Relaxed surfaces of RbMo2O4 (P-1)

Miller indices refer to the conventional cell with roughly a = 5.8 Å, b = 5.0 Å, c = 7.2 Å, alpha = 82.8°, beta = 78.1°, gamma = 89.8°. A slab's termination, or an adsorbate's site, needn't be the most stable one. Unless it was free, the lattice is the bulk crystal's, which may come from another functional.

A (001) slab (8 Mo, 16 O and 4 Rb atoms), relaxed in r2SCAN:
28
Lattice="4.9604 0 0 0.0238 5.793 0 0 0 29.7065" pbc="T T F"
Rb 2.37 3.621 8.231
O 4.508 0.74 9.952
O 4.499 3.632 9.993
O 2.025 2.185 10.373
O 2.042 5.086 10.36
Mo 3.911 2.146 11.316
Mo 3.923 5.129 11.312
Mo 1.007 0.737 11.43
Mo 1.002 3.643 11.463
O 2.91 3.643 12.388
O 2.881 0.74 12.455
O 0.401 2.184 12.778
O 0.462 5.099 12.776
Rb 2.161 2.209 14.81
Rb 3.743 5.084 14.897
O 0.482 2.194 16.93
O 0.544 5.109 16.929
O 3 0.76 17.251
O 2.995 3.65 17.319
Mo 4.903 3.65 18.243
Mo 4.873 0.763 18.277
Mo 1.982 2.164 18.394
Mo 1.994 5.147 18.391
O 3.862 2.207 19.346
O 3.88 5.108 19.333
O 1.406 3.661 19.714
O 1.373 0.76 19.755
Rb 3.534 3.672 21.475

A (011) slab (12 Mo, 24 O and 6 Rb atoms), relaxed in r2SCAN:
42
Lattice="5.793 0 0 1.4834 8.0409 0 0 0 27.3621" pbc="T T F"
Rb 3.386 0.806 7.792
O 2.118 5.771 8.03
O 5.021 6.147 8.229
Mo 6.329 4.602 8.391
Mo 3.803 4.661 8.402
O 2.19 3.297 8.452
O 5.043 2.991 8.554
O 3.68 4.505 10.329
O 6.463 4.456 10.309
O 0.764 1.551 10.415
O 3.593 1.425 10.476
Mo 5.033 2.878 10.63
Mo 2.22 2.959 10.603
Rb 2.145 6.973 10.599
Rb 5.074 6.153 12.275
Mo 0.748 2.036 12.45
Mo 3.579 2.009 12.459
O 5.048 3.419 12.637
O 2.181 3.526 12.559
O 2.167 0.527 12.785
O 5.054 0.575 12.807
O 0.719 1.921 14.555
O 3.606 1.969 14.577
O 2.208 7.118 14.725
O 5.075 7.011 14.803
Mo 2.194 0.487 14.903
Mo 5.024 0.46 14.912
Rb 2.182 4.384 15.087
Mo 2.223 7.659 16.732
Rb 5.111 3.563 16.764
Mo 5.036 7.578 16.759
O 5.009 0.945 16.947
O 2.179 1.071 16.886
O 3.576 6.032 17.033
O 6.586 6.081 17.053
O 2.213 7.546 18.808
O 5.066 7.24 18.91
Mo 3.453 5.876 18.96
Mo 6.72 5.935 18.971
O 2.235 4.39 19.133
O 5.138 4.766 19.332
Rb 2.386 1.69 19.57

A (2-11) slab (20 Mo, 40 O and 10 Rb atoms), relaxed in r2SCAN:
70
Lattice="9.123 0 0 -1.9673 9.0138 0 0 0 27.2791" pbc="T T F"
Rb 7.759 4.897 7.739
O 6.836 7.364 8.081
O 1.247 0.708 8.243
O 3.346 2.723 8.29
O 4.974 5.095 8.338
Mo 8.597 0.094 8.95
Mo 1.512 2.559 8.985
Mo 3.096 4.552 8.97
Mo 5.117 7.033 9.003
O 1.025 4.548 9.139
O 4.558 8.992 9.159
O 8.59 2.148 9.253
O 3.157 6.579 9.263
Rb 5.846 2.607 9.559
Rb 1.378 8.601 9.629
O 2.075 1.908 10.748
O 5.709 6.405 10.747
O -1.833 8.849 10.729
O 3.713 4.291 10.771
Mo 1.662 3.957 11.039
Mo 5.245 8.45 11.056
Mo 0.09 1.924 11.388
Mo 3.71 6.395 11.418
O 7.216 1.436 11.729
O -0.305 3.903 11.737
O 1.716 5.94 11.691
O 3.295 8.39 11.752
Rb -0.899 6.612 12.09
Rb 5.053 3.147 12.883
O 2.166 3.647 13.034
O 5.744 8.164 13.055
O 0.689 1.156 13.178
O 4.331 5.711 13.253
Mo 0.225 3.147 13.585
Mo 3.791 7.655 13.601
Mo 7.844 1.136 13.694
Mo 2.31 5.643 13.678
O 1.771 7.587 14.026
O 7.38 3.127 14.101
O 5.903 0.636 14.246
O 0.358 5.133 14.224
Rb 3.016 1.136 14.396
Rb 7.001 6.685 15.19
O 8.374 0.38 15.542
O 2.807 4.907 15.527
O 0.853 2.847 15.55
O 4.386 7.358 15.588
Mo 7.979 2.359 15.891
Mo 2.392 6.902 15.861
Mo 6.408 0.326 16.24
Mo 0.857 4.847 16.223
O 5.994 2.376 16.531
O 0.393 6.893 16.532
O 2.389 9.007 16.508
O 7.935 4.448 16.55
Rb 4.724 4.696 17.65
Rb 2.223 1.677 17.721
O 8.602 2.135 18.026
O 2.945 6.718 18.016
O 1.544 4.305 18.12
O 5.076 8.749 18.14
Mo 6.557 1.725 18.294
Mo -0.528 4.189 18.329
Mo 0.985 6.264 18.276
Mo 3.006 8.745 18.309
O 1.128 8.202 18.941
O 4.723 1.56 18.989
O 6.822 3.576 19.036
O -0.734 5.933 19.199
Rb -1.657 8.4 19.54

A (21-1) slab (24 Mo, 48 O and 12 Rb atoms), relaxed in r2SCAN:
84
Lattice="9.226 0 0 -3.8594 10.1345 0 0 0 27.1886" pbc="T T F"
Rb -2.109 9.443 7.905
Rb 4.212 3.655 7.989
O -0.514 5.891 8.023
O 0.582 2.022 8.141
O 0.597 8.594 8.074
O 5.975 0.886 8.157
O 7.124 3.562 8.193
O 3.25 7.121 8.159
Mo -0.182 3.941 8.415
O 1.702 4.762 8.38
Mo 1.269 6.786 8.449
O 4.345 9.84 8.364
Mo 7.805 1.731 8.484
Mo 2.472 9.03 8.456
Rb 6.677 6.007 9.961
Mo 0.34 2.118 10.204
Mo 2.996 7.188 10.209
O -0.165 4.139 10.327
O 1.204 0.232 10.425
O 7.513 1.71 10.414
O 3.892 5.298 10.414
O 0.914 6.713 10.358
O 2.479 9.209 10.371
O 2.3 2.862 10.48
O 4.929 7.95 10.491
Mo 1.882 4.863 10.604
Mo 4.549 9.945 10.603
Rb 4.771 1.472 10.702
O 0.414 2.211 12.297
O 3.087 7.282 12.307
Rb 0.413 8.666 12.263
Mo 0.812 0.188 12.437
Mo 3.499 5.263 12.442
O -2.195 8.456 12.543
Mo 2.327 3.076 12.587
O 4.386 3.435 12.576
O 1.494 4.981 12.614
Mo 5.005 8.137 12.588
O 4.153 10.009 12.592
O 2.754 0.985 12.709
O 5.443 6.064 12.714
Rb -1.254 4.561 12.798
Rb 7.577 1.778 14.39
O 0.881 0.275 14.474
O 3.57 5.354 14.479
O 4.83 1.359 14.574
O 1.937 2.905 14.613
Mo 3.996 3.264 14.602
O -1.689 6.465 14.597
O 4.659 8.018 14.645
Mo -2.541 8.337 14.6
Mo 2.825 1.077 14.747
Mo 5.511 6.152 14.752
O 5.91 4.128 14.892
Rb 2.051 7.808 14.925
O -0.622 9.192 14.882
Rb 1.552 4.868 16.487
Mo 4.441 1.476 16.585
Mo -2.085 6.529 16.585
O 4.023 3.477 16.709
O -2.465 8.524 16.698
O 2.432 1.042 16.774
O -1.19 4.63 16.774
O 5.119 6.107 16.764
O -0.015 7.265 16.817
O 1.55 9.761 16.831
O 6.488 2.201 16.861
Mo 5.984 4.222 16.985
Mo -0.532 9.286 16.98
Rb 8.873 0.333 17.228
Mo -1.481 4.609 18.704
Mo -0.008 7.444 18.732
Mo 1.195 9.688 18.739
O 4.622 1.578 18.809
Mo 6.505 2.398 18.773
O -1.881 6.634 18.825
O -0.8 2.778 18.995
O 5.741 4.318 19.047
O 0.349 5.453 19.032
O -0.786 9.353 19.029
O 1.868 7.88 19.114
O 6.837 0.448 19.165
Rb 2.111 2.684 19.2
Rb 4.573 7.031 19.284

A (001) slab (8 Mo, 16 O and 4 Rb atoms), relaxed in r2SCAN:
28
Lattice="4.9604 0 0 0.0238 5.793 0 0 0 29.8884" pbc="T T F"
Rb 2.303 0.7 8.316
O 4.53 0.694 10.029
O 4.469 3.587 10.101
O 2.023 2.137 10.466
O 2.039 5.041 10.457
Mo 3.908 2.111 11.407
Mo 3.92 5.073 11.405
Mo 0.999 0.691 11.546
Mo 1.004 3.594 11.534
O 2.914 3.598 12.478
O 2.87 0.695 12.551
O 0.395 2.147 12.871
O 0.458 5.037 12.868
Rb 2.161 2.208 14.899
Rb 3.744 5.085 14.989
O 0.486 2.256 17.021
O 0.549 5.146 17.017
O 3.011 0.805 17.337
O 2.99 3.695 17.41
Mo 4.881 0.809 18.342
Mo 4.9 3.699 18.355
Mo 1.985 2.22 18.484
Mo 1.997 5.182 18.481
O 3.865 2.252 19.432
O 3.882 5.156 19.423
O 1.435 3.706 19.788
O 1.35 0.806 19.859
Rb 3.578 0.8 21.572

A (021) slab (20 Mo, 40 O and 10 Rb atoms), relaxed in r2SCAN:
70
Lattice="5.793 0 0 2.9872 14.246 0 0 0 29.123" pbc="T T F"
O 2.247 9.003 7.963
O 5.117 9.006 7.962
Mo 6.581 7.907 8.739
Mo 3.691 7.917 8.775
Rb 6.61 11.257 8.842
O 2.238 6.497 8.855
O 5.138 6.48 8.884
Rb 2.052 3.925 9.625
O 0.742 1.53 10.447
O 3.588 1.523 10.427
O 6.577 9.028 10.409
O 3.675 8.892 10.478
Mo 2.131 7.472 10.782
Mo 5.224 7.482 10.77
Mo 2.182 0.373 11.239
Mo 5.07 0.411 11.194
O 3.701 13.222 11.246
O 6.625 13.205 11.228
O 6.566 6.068 11.498
O 3.68 6.269 11.474
Rb 4.941 3.831 11.645
Rb 3.734 10.626 12.425
O 2.182 8.003 12.807
O 5.181 8.072 12.794
O 5.05 1.419 12.918
O 2.187 1.29 12.967
Mo 3.617 14.138 13.209
Mo 6.7 14.094 13.215
Mo 3.706 6.768 13.526
Mo 6.516 6.696 13.56
O 2.243 5.36 13.79
O 5.085 5.259 13.875
O 8.1 12.69 13.875
O 5.134 12.868 13.862
Rb 6.616 10.184 14.103
Rb 2.185 2.971 15.02
O 0.701 0.465 15.248
O 3.716 7.896 15.248
O 3.666 0.287 15.261
O 6.557 7.795 15.333
Mo 5.094 6.388 15.598
Mo 2.285 6.459 15.563
Mo 5.088 13.307 15.908
Mo 8.171 13.263 15.914
O 3.751 11.736 16.205
O 6.614 11.866 16.156
O 3.62 5.084 16.329
O 6.618 5.152 16.316
Rb 5.066 2.53 16.698
Rb 3.86 9.325 17.478
O 5.12 6.886 17.649
O 2.234 7.088 17.626
Mo 3.731 12.745 17.93
Mo 6.619 12.783 17.884
O 5.163 14.197 17.895
O 8.087 14.18 17.877
Mo 6.67 5.684 18.342
Mo 3.576 5.674 18.353
O 5.125 4.263 18.645
O 2.224 4.128 18.714
O 5.212 11.633 18.696
O 8.058 11.625 18.676
Rb 6.749 9.23 19.498
O 3.663 6.675 20.239
Rb 2.19 1.898 20.281
Mo 5.11 5.239 20.348
O 6.562 6.659 20.268
Mo 2.22 5.248 20.384
O 3.683 4.15 21.162
O 6.553 4.153 21.16

A (013) slab (24 Mo, 48 O and 12 Rb atoms), relaxed in r2SCAN:
84
Lattice="5.793 0 0 1.4426 15.5999 0 0 0 30.5883" pbc="T T F"
Rb 3.519 1.175 7.907
O 0.768 4.464 8.441
O 3.69 4.408 8.456
Mo 2.231 5.364 9.487
Mo 5.127 5.427 9.489
O 5.146 2.131 9.734
O 2.205 2.266 9.868
O 0.795 6.732 9.881
O 3.648 6.738 9.852
Rb 5.157 12.191 10.069
Mo 0.676 3.554 10.387
Mo 3.764 3.552 10.403
O 2.249 15.337 10.492
O 5.103 15.424 10.526
O 2.223 4.665 11.327
Mo 5.191 0.863 11.449
O 5.12 4.766 11.395
Mo 2.169 0.919 11.473
Rb 2.198 8.583 11.45
O 3.707 13.293 11.933
O 3.711 2.243 12.022
O 6.515 13.33 11.97
O 0.723 2.315 12.085
Rb 5.079 7.199 12.451
Mo 2.232 14.663 12.457
Mo 5.066 14.745 12.492
O 5.11 10.832 12.648
O 2.205 10.987 12.71
O 5.128 0.151 13.415
O 2.18 0.253 13.421
Mo 3.728 12.032 13.62
Mo 6.484 12.049 13.623
Rb 2.215 4.034 13.889
O 2.216 13.378 14.136
O 6.58 8.836 14.158
O 3.618 8.863 14.187
O 5.082 13.481 14.225
Rb 5.118 2.637 14.57
Mo 5.11 10.222 14.642
Mo 2.175 10.287 14.671
O 2.223 6.527 14.991
O 5.075 6.51 15.02
O 6.517 11.35 15.597
O 3.665 11.366 15.568
Mo 0.771 7.59 15.917
Mo 3.629 7.654 15.946
Rb 3.622 15.24 16.018
O 3.657 4.396 16.364
O 2.16 9.041 16.43
O 5.122 9.013 16.401
O 0.73 4.499 16.452
Rb 6.525 13.842 16.699
Mo 2.256 5.827 16.966
Mo 5.012 5.845 16.968
O 5.117 2.024 17.167
O 2.169 2.125 17.173
O 0.742 6.89 17.879
O 3.63 7.044 17.941
Mo 3.674 3.131 18.096
Mo 0.714 3.214 18.131
Rb 3.66 10.678 18.137
O 2.224 15.562 18.504
O 3.586 0.033 18.566
O 2.224 4.546 18.618
O 5.032 4.584 18.655
Mo 2.106 1.414 19.139
Mo 5.128 1.358 19.116
Rb 6.541 9.293 19.138
O 3.619 13.111 19.194
O 6.517 13.212 19.261
O 0.698 2.539 20.096
O 3.636 2.453 20.063
Mo 2.27 14.323 20.201
Mo 4.975 14.325 20.185
Rb 3.583 5.685 20.52
O 5.092 0.01 20.72
O 2.151 11.144 20.707
O 5.092 11.139 20.736
O 2.151 0.146 20.854
Mo 3.613 12.45 21.099
Mo 6.509 12.513 21.101
O 2.179 13.412 22.147
O 5.05 13.469 22.133
Rb 3.778 1.102 22.682

A (010) slab (12 Mo, 24 O and 6 Rb atoms), relaxed in r2SCAN:
42
Lattice="5.793 0 0 1.5038 7.0086 0 0 0 30.0954" pbc="T T F"
O 3.618 0.731 8.009
O 0.747 0.756 8.018
Rb 5.041 3.198 8.109
Mo 3.678 7.003 9.145
Mo 6.582 6.982 9.114
O 2.234 5.672 9.67
O 5.134 5.663 9.676
O 5.077 1.564 10.328
O 2.184 1.457 10.443
Mo 0.638 0.221 11.192
Mo 3.729 0.215 11.178
Rb 2.212 3.751 11.702
O 3.696 6.308 12.244
O 6.565 6.148 12.338
O 0.695 1.389 12.917
O 3.691 1.447 12.875
Rb 5.084 3.934 13.391
Mo 2.222 0.467 14.009
Mo 5.027 0.422 14.067
O 2.256 6.244 14.735
O 5.103 6.183 14.855
O 2.235 2.119 15.24
O 5.081 2.058 15.36
Mo 0.807 0.872 16.028
Mo 3.612 0.827 16.086
Rb 2.253 4.368 16.704
O 3.647 6.855 17.22
O 6.643 6.913 17.179
O 0.772 2.155 17.758
O 3.642 1.995 17.852
Rb 5.126 4.552 18.393
Mo 2.105 1.079 18.917
Mo 5.196 1.073 18.903
O 5.154 6.846 19.653
O 2.261 6.739 19.767
O 2.204 2.64 20.42
O 5.104 2.63 20.425
Mo 0.755 1.321 20.982
Mo 3.66 1.3 20.951
Rb 2.296 5.105 21.987
O 5.087 0.538 22.077
O 2.215 0.563 22.087

A (3-12) slab (28 Mo, 56 O and 14 Rb atoms), relaxed in r2SCAN:
98
Lattice="9.123 0 0 0.2423 12.9617 0 0 0 27.6999" pbc="T T F"
O 8.402 10.001 7.875
O 8.016 0.756 8.217
Rb 7.734 5.009 8.336
O 6.844 7.548 8.345
Mo 8.278 11.818 8.475
O 6.389 11.524 8.718
Mo 6.542 9.406 8.813
Rb 3.818 12.301 8.828
O 4.96 5.411 8.939
O 4.52 9.4 9.036
O 3.29 3.123 9.144
Mo 5.054 7.421 9.231
O 3.082 7.031 9.514
O 1.409 0.967 9.727
Mo 3.097 5.009 9.664
O 1.028 5.024 9.834
Rb 1.111 8.901 9.781
Mo 1.527 3.06 10.007
Mo 8.681 0.63 10.084
O 9.297 11.533 10.152
O 8.698 2.741 10.279
Rb 5.851 3.16 10.538
O 7.307 9.475 10.567
Mo 7.256 11.654 10.722
O 6.649 0.682 10.785
Mo 5.248 9.191 11.002
O 5.71 7.146 11.058
O 5.286 11.292 11.291
O 3.739 5.028 11.468
Mo 3.695 7.22 11.663
O 3.285 9.256 11.678
O 2.037 2.673 11.844
Mo 1.669 4.745 11.802
Rb 2.742 0.067 12.065
O 9.022 0.736 12.13
O 1.695 6.81 12.097
Rb 8.158 7.487 12.357
Mo 9.151 2.804 12.524
O 8.815 4.838 12.483
O 7.74 11.247 12.673
Mo 7.087 0.314 12.78
O 7.152 2.441 13.002
O 5.72 9.28 13
O 5.11 0.421 13.3
Mo 5.806 11.373 13.312
O 4.34 6.927 13.623
Mo 3.781 8.87 13.636
Rb 5.173 4.397 13.733
O 2.228 4.804 13.82
O 3.874 10.987 13.88
Rb 0.929 11.394 13.967
Mo 2.321 6.921 14.064
O 1.762 8.864 14.077
O 0.749 2.408 14.4
Mo 0.296 4.418 14.388
O 7.83 0.389 14.698
O 0.382 6.511 14.7
Mo 7.895 2.516 14.92
O 7.484 4.544 15.027
Mo 5.832 0.025 15.176
O 6.41 10.953 15.217
Rb 7.067 8.304 15.343
O 5.961 2.093 15.57
Rb 3.118 2.762 15.635
O 4.407 8.981 15.603
O 3.823 0.156 15.856
Mo 4.432 11.046 15.898
O 2.816 6.535 16.022
Mo 2.407 8.57 16.036
O 2.363 10.763 16.232
O 0.815 4.499 16.408
O 0.392 8.645 16.642
Mo 0.854 6.6 16.698
O 8.334 2.147 16.915
Mo 7.968 4.137 16.978
O 7.918 6.316 17.133
Rb 0.25 12.631 17.162
O 6.284 0.088 17.421
O 5.928 4.257 17.548
Mo 6.301 2.2 17.616
Mo 4.574 12.73 17.693
Rb 4.991 6.89 17.919
O 5.074 10.767 17.866
O 4.45 1.862 17.972
Mo 3.005 10.782 18.035
O 3.02 8.76 18.186
Mo 1.048 8.37 18.469
O 2.812 12.668 18.556
O 1.582 6.39 18.664
O 1.141 10.38 18.761
Rb 2.283 3.49 18.872
Mo 8.683 6.385 18.887
O 8.836 4.267 18.982
Mo 6.947 3.973 19.225
O 8.381 8.243 19.355
Rb 7.491 10.782 19.364
O 6.967 2.073 19.483
O 6.823 5.79 19.825

A (2-10) slab (20 Mo, 40 O and 10 Rb atoms), relaxed in r2SCAN with the first 24 atoms held:
70
Lattice="7.1681 0 0 -2.4891 11.2364 0 0 0 27.8319" pbc="T T F"
Rb 2.526 0.643 11.842
O -0.316 1.47 12.393
O -0.583 4.37 12.432
O -1.507 7.127 12.396
O -1.786 9.979 12.445
O 3.456 5.224 12.908
O 2.253 10.833 12.921
O 4.475 2.496 12.96
O 3.177 8.075 12.957
Rb 1.633 3.323 13.511
Mo 5.074 4.275 13.842
Mo 3.848 9.87 13.784
Mo 5.627 1.083 14.048
Mo 4.401 6.679 13.989
Rb 0.674 7.631 14.321
O 0.054 0.121 14.911
O 6.298 2.878 14.875
O -1.149 5.73 14.924
O 5 8.458 14.872
O 4.092 0.975 15.387
O 3.814 3.826 15.436
O 2.89 6.584 15.4
O 2.623 9.483 15.439
Rb -0.219 10.311 15.99
O 4.803 2.499 7.997
O 3.574 8.148 7.984
O 3.348 11.08 8.03
O 4.517 5.444 8.059
Rb 0.734 10.835 8.366
Rb 2.018 4.749 8.686
Mo 6.115 1.548 9.085
Mo 5.479 3.998 9.1
Mo 4.841 7.154 9.077
Mo 4.255 9.628 9.101
O 0.356 0.199 9.847
O -0.922 5.801 9.819
O -1.21 8.752 9.821
O 0.015 3.128 9.859
O 4.056 3.846 10.443
O 2.815 9.486 10.423
O 4.909 1.048 10.503
O 3.657 6.684 10.519
Rb 0.99 7.431 11.024
Mo 5.704 2.841 11.295
Mo 4.477 8.459 11.297
Mo 4.995 5.326 11.578
Mo 3.771 10.943 11.556
Mo 5.704 0.011 16.276
Mo 4.48 5.628 16.254
Mo 4.998 2.495 16.534
Mo 3.771 8.113 16.537
Rb 1.317 3.523 16.808
O 5.818 4.27 17.313
O 4.566 9.906 17.329
O 6.66 1.467 17.409
O 5.419 7.108 17.389
O 3.517 2.202 18.011
O 3.229 5.153 18.013
O 2.292 7.826 17.973
O 1.951 10.755 17.985
Mo 5.22 1.326 18.73
Mo 3.996 6.956 18.732
Mo 3.36 9.406 18.747
Mo 4.634 3.8 18.755
Rb 0.289 6.204 19.146
Rb 1.573 0.118 19.466
O 5.901 2.806 19.848
O 4.958 5.51 19.773
O 4.672 8.455 19.835
O 3.638 11.11 19.802

A (211) slab (20 Mo, 40 O and 10 Rb atoms), relaxed in r2SCAN with the first 24 atoms held:
70
Lattice="8.1766 0 0 2.2238 9.8017 0 0 0 27.8856" pbc="T T F"
Rb 9.202 4.794 11.84
O 7.782 2.267 12.4
O 4.743 7.149 12.414
O 3.574 9.782 12.446
O 6.576 4.915 12.461
O 4.876 2.125 12.933
O 1.925 7.06 12.948
O 3.669 4.774 12.994
O 8.932 9.693 12.98
Rb 2.25 2.246 13.554
Mo 5.392 3.952 13.823
Mo 2.436 8.819 13.875
Mo 6.564 1.741 14.011
Mo 3.608 6.609 14.063
Rb 6.751 8.314 14.332
O 8.245 0.867 14.905
O 7.076 3.501 14.937
O 5.331 5.787 14.891
O 4.125 8.435 14.953
O 5.426 0.778 15.44
O 2.425 5.646 15.424
O 4.257 3.411 15.472
O 9.395 8.294 15.486
Rb 7.976 5.766 16.045
O 6.958 0.097 7.978
O 3.935 4.955 8.039
O 2.838 7.581 8.044
O 5.805 2.709 8.054
Rb 8.937 5.996 8.393
Rb 3.479 1.507 8.653
Mo 7.199 1.673 9.096
Mo 5.489 4.385 9.117
Mo 4.23 6.575 9.093
Mo 2.502 9.277 9.11
O 0.903 1.285 9.847
O 7.296 3.62 9.848
O 6.131 6.191 9.847
O 4.314 8.523 9.83
O 9.541 8.395 10.445
O 6.009 1.2 10.536
O 4.375 3.506 10.461
O 3.042 6.102 10.529
Rb 6.803 8.659 11.056
Mo 7.832 0.479 11.312
Mo 4.859 5.378 11.321
Mo 6.072 3.095 11.604
Mo 3.071 8.018 11.571
Mo 5.93 2.543 16.315
Mo 2.929 7.466 16.282
Mo 7.121 0.28 16.574
Mo 4.141 5.182 16.565
Rb 2.197 1.902 16.83
O 2.991 9.36 17.349
O 7.636 2.165 17.441
O 5.959 4.458 17.357
O 4.626 7.054 17.425
O 2.87 4.369 18.039
O 1.705 6.94 18.038
O 8.098 9.276 18.039
O 4.686 2.037 18.056
Mo 6.498 1.283 18.776
Mo 4.771 3.985 18.793
Mo 3.512 6.175 18.769
Mo 9.979 8.888 18.79
Rb 5.521 9.054 19.233
Rb 8.24 4.565 19.493
O 6.163 2.979 19.842
O 5.065 5.605 19.846
O 3.196 7.851 19.831
O 7.995 0.661 19.907

A (11-1) slab (16 Mo, 32 O and 8 Rb atoms), relaxed in r2SCAN:
56
Lattice="7.611 0 0 -2.6726 8.8304 0 0 0 27.7123" pbc="T T F"
O -1.93 7.528 6.939
O 6.755 0.816 8.417
Mo 4.941 7.839 8.47
Rb 3.204 3.765 8.629
O 3.479 6.631 9.003
Mo 2.636 8.39 9.236
O 4.052 1.193 9.315
O 0.881 7.515 9.567
O 1.368 2.097 9.967
Rb -0.672 4.827 9.969
Mo 2.371 0.273 10.112
Mo -0.154 0.742 10.344
O -1.816 7.671 10.317
O 6.249 2.363 10.916
O 3.051 8.582 11.084
Mo 4.438 1.441 11.426
O 3.552 3.316 11.394
Mo 2.065 1.974 11.893
O 2.949 0.121 12.047
Rb 1.439 6.45 12.111
O 0.868 3.665 12.343
O 0.333 1.027 12.412
Rb 4.653 6.917 12.717
O 5.828 4.511 12.813
Mo 6.756 2.671 12.928
O 5.256 1.33 13.295
Mo 4.323 3.177 13.305
O 3.064 4.786 13.827
O 2.506 2.204 13.885
Mo 1.247 3.812 14.408
O 0.315 5.659 14.418
Mo -1.186 4.318 14.784
O -0.258 2.478 14.9
Rb 0.918 0.072 14.995
O 5.237 5.962 15.3
O 4.702 3.324 15.369
Rb 4.131 0.539 15.601
O 2.621 6.868 15.665
Mo 3.505 5.015 15.82
O 2.018 3.674 16.319
Mo 1.132 5.548 16.286
O -0.154 7.238 16.628
O -0.679 4.626 16.797
Mo -1.887 6.247 17.368
O 4.713 8.149 17.396
Mo 3.199 6.716 17.6
Rb 6.242 2.162 17.744
O 4.202 4.892 17.746
O 2.017 8.304 18.146
O 1.518 5.796 18.397
Mo 0.261 7.429 18.476
O 2.091 0.358 18.71
Rb 2.366 3.224 19.083
Mo -2.043 7.98 19.242
O -1.185 6.173 19.295
O 4.828 8.292 20.773

A (3-11) slab (36 Mo, 72 O and 18 Rb atoms), relaxed in r2SCAN:
126
Lattice="9.226 0 0 -1.2165 12.1107 0 0 0 32.5121" pbc="T T F"
O 6.505 1.544 7.947
Rb 1.785 3.402 7.923
O 4.329 3.449 8.51
O 0.862 0.872 8.791
Mo 8.17 1.158 8.799
O 2.646 5.879 9.005
Mo 6.139 3.352 9.133
O 0.865 8.018 9.168
O 8.274 3.021 9.294
Rb 3.523 12.06 9.31
Mo 4.477 5.227 9.575
O 6.51 5.263 9.666
O -0.834 10.271 9.77
Mo 2.592 7.641 10.006
Rb -0.09 5.529 10.127
O 4.552 7.215 10.104
O 6.245 12.104 10.224
Mo 1.009 9.555 10.374
Mo -0.904 12.031 10.47
O 3.035 9.574 10.603
O 5.812 2.311 10.723
Rb 6.68 8.613 11.045
O 1.088 11.462 11.002
Mo 7.887 1.855 11.159
O 3.803 4.315 11.198
Mo 5.872 4.293 11.448
O 0.659 1.727 11.549
O 2.114 6.731 11.61
Rb 3.333 1.782 11.956
O 7.832 3.743 12.009
Mo 4.203 6.188 12.016
O 0.165 8.871 11.999
Mo 2.264 8.735 12.345
O 6.254 6.087 12.43
O 7.987 11.322 12.39
O 7.048 1.159 12.904
O 4.151 8.091 12.917
Mo 0.622 10.63 13.035
Mo 9.059 1.078 13.34
O 5.494 3.563 13.34
O 2.649 10.511 13.371
Rb 0.728 5.344 13.491
Rb 5.378 10.616 13.527
O 3.421 5.484 13.822
O 1.814 0.422 13.854
Mo 7.45 2.917 13.89
O 0.255 2.877 14.218
Mo 5.421 5.443 14.179
O 1.857 7.943 14.231
O 7.365 4.784 14.739
O -0.254 9.862 14.69
Mo 3.78 7.268 14.802
O 8.653 0.07 15.101
O 5.817 7.208 15.125
Mo 1.808 9.811 15.101
Rb 3.961 1.981 15.191
O 6.592 2.149 15.584
Rb 8.468 7.359 15.615
O 3.762 9.191 15.624
Mo 0.165 11.606 15.657
Mo 8.615 2.016 15.862
O 5.037 4.552 15.995
O 2.234 11.563 16.047
O 1.318 1.373 16.517
O 2.904 6.472 16.465
Mo 6.966 3.909 16.65
O -0.237 3.776 16.928
Mo 4.973 6.43 16.855
O 1.376 8.844 16.888
Rb 5.896 10.677 16.897
Rb 2.393 3.944 17.321
O 6.928 5.855 17.411
Mo 3.33 8.225 17.411
O -0.679 10.828 17.387
Mo 1.358 10.768 17.71
O 8.216 1.141 17.773
O 5.393 8.174 17.823
Mo 0.934 0.482 18.333
O 6.1 3.048 18.295
O 3.281 10.093 18.281
Mo 8.131 3.008 18.622
O 2.934 0.442 18.69
O 4.541 5.503 18.658
Rb 5.627 0.582 19.021
Rb -0.239 7.42 18.985
O 2.49 7.525 19.141
O 0.861 2.363 19.172
Mo 6.522 4.847 19.172
Mo 4.516 7.406 19.477
O 8.533 4.767 19.608
O 0.988 9.945 19.595
O 6.377 6.713 20.123
O -1.115 11.949 20.082
Mo 2.874 9.301 20.167
O 7.749 2.182 20.503
O 4.973 9.165 20.513
Mo 0.935 11.848 20.496
Rb 3.022 4.143 20.556
O 3.024 11.305 20.902
O 5.696 4.198 20.963
Mo 0.483 1.632 21.064
O 2.552 1.61 21.314
Mo 7.694 4.07 21.353
O 4.05 6.574 21.51
Rb 7.685 9.423 21.467
O 0.543 3.614 21.789
O 2.103 8.462 21.909
Mo 6.042 6.005 22.042
Mo 4.129 8.481 22.138
O 8.119 5.932 22.288
Rb 6.445 0.396 22.385
O 0.586 10.821 22.408
Mo 2.546 10.395 22.506
O 5.972 7.765 22.742
O 9.071 0.662 22.846
Mo 1.877 0.698 22.937
O 7.307 2.904 23.218
Rb 1.615 5.976 23.202
O 4.273 10.018 23.344
Mo 0.216 2.573 23.379
O 3.709 0.046 23.507
Mo 7.411 4.767 23.713
O 5.493 5.054 23.721
O 2.026 2.476 24.002
Rb 4.569 2.523 24.589
O -0.15 4.381 24.565
